Relaxed structures from a DFT study of these cases:
- Zr in place of one Mo atom 1.1 Å below the Si-terminated tetragonal MoSi2(112) surface
- Zr in place of one Mo atom 3.1 Å below the Si-terminated tetragonal MoSi2(112) surface
- Zr in place of one Mo atom 5.0 Å below the Si-terminated tetragonal MoSi2(112) surface

They can include metastable forms, forms that only their symmetry keeps from distorting, and reference structures, such as a clean host or a free molecule. Many lattices were held, and may come from another functional. Learned potentials proposed many of the starting structures, and made any amorphous part.

A slab (19 Mo, 48 Si and 1 Zr atoms), relaxed in rev-vdW-DF2 with the first 20 atoms held:
68
Lattice="9.0932 0 0 -4.5466 9.0856 0 0 0 24" pbc="T T F"
Si 2.273 3.452 5.5
Si 6.82 3.452 5.5
Si -2.273 7.995 5.5
Si 2.273 7.995 5.5
Si 0 2.289 6.172
Si 4.546 2.289 6.172
Si 0 6.832 6.172
Si 4.546 6.832 6.172
Mo 2.273 1.168 6.82
Mo 6.82 1.168 6.82
Mo -2.273 5.711 6.82
Mo 2.273 5.711 6.82
Si 0 0.047 7.468
Si 4.546 0.047 7.468
Si 0 4.59 7.468
Si 4.546 4.59 7.468
Si 2.273 3.426 8.141
Si 6.82 3.426 8.141
Si -2.273 7.969 8.141
Si 2.273 7.969 8.141
Mo 0.002 2.296 8.789
Mo 4.546 2.296 8.788
Mo -0.001 6.835 8.789
Mo 4.547 6.835 8.79
Si 2.273 1.157 9.401
Si 6.82 1.165 9.401
Si -2.273 5.705 9.415
Si 2.273 5.703 9.397
Si 0 0.006 10.092
Si 4.547 0.006 10.091
Si -0.003 4.553 10.106
Si 4.55 4.554 10.104
Mo 2.273 3.424 10.745
Mo 6.82 3.428 10.745
Mo -2.274 7.964 10.749
Mo 2.271 7.962 10.727
Si -0.009 2.304 11.429
Si 4.552 2.307 11.428
Si -0.009 6.843 11.435
Si 4.556 6.845 11.436
Si 2.273 1.125 12.055
Si 6.817 1.153 12.067
Si -2.273 5.679 12.126
Si 2.275 5.684 12.056
Mo -0.001 0.02 12.696
Mo 4.544 0.021 12.693
Mo -0.004 4.553 12.732
Mo 4.55 4.558 12.729
Si 2.27 3.399 13.284
Si 2.281 7.936 13.272
Si 6.82 3.417 13.353
Si -2.28 7.939 13.383
Si -0.016 2.284 14.201
Si 4.545 2.276 14.181
Si 0.023 6.828 14.169
Si 4.514 6.84 14.188
Mo 2.271 1.119 14.597
Mo 6.811 1.083 14.606
Mo 2.279 5.664 14.589
Zr -2.265 5.656 14.979
Si 9.04 0.025 15.28
Si -0.057 9.083 15.275
Si 0.107 4.512 15.377
Si 4.44 4.508 15.359
Si 2.267 3.325 15.729
Si 2.108 7.862 15.731
Si 6.737 3.16 15.87
Si -2.455 8.113 15.988

A slab (19 Mo, 48 Si and 1 Zr atoms), relaxed in rev-vdW-DF2 with the first 20 atoms held:
68
Lattice="9.0932 0 0 -4.5466 9.0856 0 0 0 24" pbc="T T F"
Si 2.273 3.452 5.5
Si 6.82 3.452 5.5
Si -2.273 7.995 5.5
Si 2.273 7.995 5.5
Si 0 2.289 6.172
Si 4.546 2.289 6.172
Si 0 6.832 6.172
Si 4.546 6.832 6.172
Mo 2.273 1.168 6.82
Mo 6.82 1.168 6.82
Mo -2.273 5.711 6.82
Mo 2.273 5.711 6.82
Si 0 0.047 7.468
Si 4.546 0.047 7.468
Si 0 4.59 7.468
Si 4.546 4.59 7.468
Si 2.273 3.426 8.141
Si 6.82 3.426 8.141
Si -2.273 7.969 8.141
Si 2.273 7.969 8.141
Mo 0 2.297 8.791
Mo 4.548 2.29 8.795
Mo 0 6.839 8.81
Mo 4.547 6.835 8.79
Si 2.271 1.161 9.404
Si 6.822 1.159 9.403
Si -2.276 5.702 9.401
Si 2.275 5.703 9.403
Si 0.003 0.002 10.105
Si 4.55 0.009 10.103
Si 0 4.544 10.103
Si 4.543 4.547 10.092
Mo 2.28 3.425 10.744
Mo 6.809 3.424 10.747
Mo -2.283 7.965 10.762
Mo 2.285 7.968 10.761
Si 0 2.312 11.428
Si 4.55 2.294 11.428
Si 0.008 6.839 11.446
Si 4.548 6.805 11.401
Si 2.32 1.162 12.084
Si 6.802 1.158 12.085
Si -2.282 5.661 12.08
Si 2.262 5.666 12.08
Mo 4.558 0.01 12.725
Mo 4.536 4.532 12.701
Mo -0.003 4.564 12.709
Zr 0.025 0.01 12.92
Si 2.261 3.395 13.336
Si 6.81 3.399 13.336
Si -2.09 7.902 13.297
Si 2.195 7.912 13.333
Si 4.437 6.683 14.108
Si 4.534 2.302 14.216
Si -0.01 2.384 14.29
Si -0.023 6.822 14.278
Mo -2.283 5.622 14.633
Mo 2.295 1.15 14.659
Mo 6.786 1.121 14.663
Mo 2.234 5.614 14.659
Si 4.507 4.531 15.321
Si -0.046 4.554 15.332
Si 4.472 0.056 15.374
Si -3.006 7.88 15.545
Si -0.127 0.373 15.755
Si 2.059 7.863 15.789
Si 2.214 3.34 15.865
Si 6.692 3.349 15.852

A slab (19 Mo, 48 Si and 1 Zr atoms), relaxed in rev-vdW-DF2 with the first 20 atoms held:
68
Lattice="9.0932 0 0 -4.5466 9.0856 0 0 0 24" pbc="T T F"
Si 2.273 3.452 5.5
Si 6.82 3.452 5.5
Si -2.273 7.995 5.5
Si 2.273 7.995 5.5
Si 0 2.289 6.172
Si 4.546 2.289 6.172
Si 0 6.832 6.172
Si 4.546 6.832 6.172
Mo 2.273 1.168 6.82
Mo 6.82 1.168 6.82
Mo -2.273 5.711 6.82
Mo 2.273 5.711 6.82
Si 0 0.047 7.468
Si 4.546 0.047 7.468
Si 0 4.59 7.468
Si 4.546 4.59 7.468
Si 2.273 3.426 8.141
Si 6.82 3.426 8.141
Si -2.273 7.969 8.141
Si 2.273 7.969 8.141
Mo 0 2.292 8.795
Mo 4.546 2.286 8.79
Mo 0 6.84 8.812
Mo 4.546 6.837 8.786
Si 2.268 1.158 9.402
Si 6.824 1.159 9.404
Si -2.277 5.701 9.401
Si 2.276 5.703 9.405
Si 0.001 0.006 10.123
Si 4.545 0.006 10.091
Si -0.001 4.542 10.108
Si 4.545 4.548 10.089
Mo 2.276 3.424 10.737
Mo 6.812 3.425 10.736
Mo -2.3 7.964 10.774
Mo 2.298 7.966 10.771
Si -0.004 2.319 11.444
Si 4.546 2.288 11.411
Si 0.001 6.83 11.437
Si 4.545 6.815 11.406
Si 2.316 1.16 12.062
Si 6.778 1.162 12.069
Si -2.277 5.651 12.08
Si 2.271 5.655 12.085
Mo 4.544 4.51 12.682
Mo 0.002 4.555 12.719
Mo 0.001 9.081 12.679
Zr 0.002 0.026 12.988
Si 2.246 3.389 13.333
Si 6.839 3.382 13.346
Si -2.103 7.893 13.337
Si 2.091 7.897 13.334
Si 4.548 6.613 13.999
Si 4.54 2.318 14.197
Si -0.029 6.824 14.23
Si -0.006 2.312 14.46
Mo 2.351 1.122 14.609
Mo 6.734 1.127 14.608
Mo -2.287 5.618 14.639
Mo 2.252 5.641 14.689
Si 4.502 0.06 15.34
Si -0.031 4.547 15.306
Si 4.535 4.524 15.327
Si 3.446 8.159 15.504
Si -3.117 7.999 15.592
Si 2.326 3.295 15.819
Si 6.726 3.303 15.848
Si 1.251 7.401 16.425

A slab (19 Mo, 48 Si and 1 Zr atoms), relaxed in rev-vdW-DF2 with the first 20 atoms held:
68
Lattice="9.0932 0 0 -4.5466 9.0856 0 0 0 24" pbc="T T F"
Si 2.273 3.452 5.5
Si 6.82 3.452 5.5
Si -2.273 7.995 5.5
Si 2.273 7.995 5.5
Si 0 2.289 6.172
Si 4.546 2.289 6.172
Si 0 6.832 6.172
Si 4.546 6.832 6.172
Mo 2.273 1.168 6.82
Mo 6.82 1.168 6.82
Mo -2.273 5.711 6.82
Mo 2.273 5.711 6.82
Si 0 0.047 7.468
Si 4.546 0.047 7.468
Si 0 4.59 7.468
Si 4.546 4.59 7.468
Si 2.273 3.426 8.141
Si 6.82 3.426 8.141
Si -2.273 7.969 8.141
Si 2.273 7.969 8.141
Mo 0.009 2.301 8.794
Mo 4.538 2.302 8.793
Mo -0.01 6.825 8.802
Mo 4.557 6.826 8.803
Si 2.274 1.163 9.411
Si 6.82 1.187 9.399
Si -2.273 5.699 9.425
Si 2.274 5.655 9.377
Si 0.049 0.024 10.107
Si 4.501 0.024 10.105
Si 0.001 4.544 10.121
Si 4.547 4.543 10.12
Mo 2.272 3.405 10.761
Mo 6.819 3.428 10.77
Mo -2.273 7.957 10.764
Zr 2.274 7.956 10.785
Si 0.002 2.294 11.45
Si 4.547 2.295 11.45
Si -0.042 6.814 11.473
Si 4.594 6.814 11.474
Si 2.274 1.131 12.097
Si -2.272 5.668 12.108
Si 6.821 1.177 12.16
Si 2.274 5.649 12.154
Mo 0.006 0.014 12.754
Mo 4.539 0.015 12.751
Mo -0.01 4.534 12.758
Mo 4.555 4.534 12.76
Si 2.276 3.382 13.332
Si -2.269 7.926 13.334
Si 6.822 3.396 13.351
Si 2.284 7.937 13.427
Si -0.016 2.279 14.241
Si 4.535 2.279 14.235
Si -0.02 6.807 14.252
Si 4.537 6.808 14.258
Mo 2.272 1.09 14.665
Mo 6.818 1.106 14.699
Mo -2.273 5.639 14.673
Mo 2.272 5.612 14.71
Si 4.497 0.009 15.357
Si 9.047 0.005 15.364
Si -0.045 4.536 15.364
Si 4.51 4.536 15.366
Si 2.1 3.295 15.825
Si 6.648 3.323 15.844
Si -2.477 7.85 15.824
Si 2.045 7.845 15.862
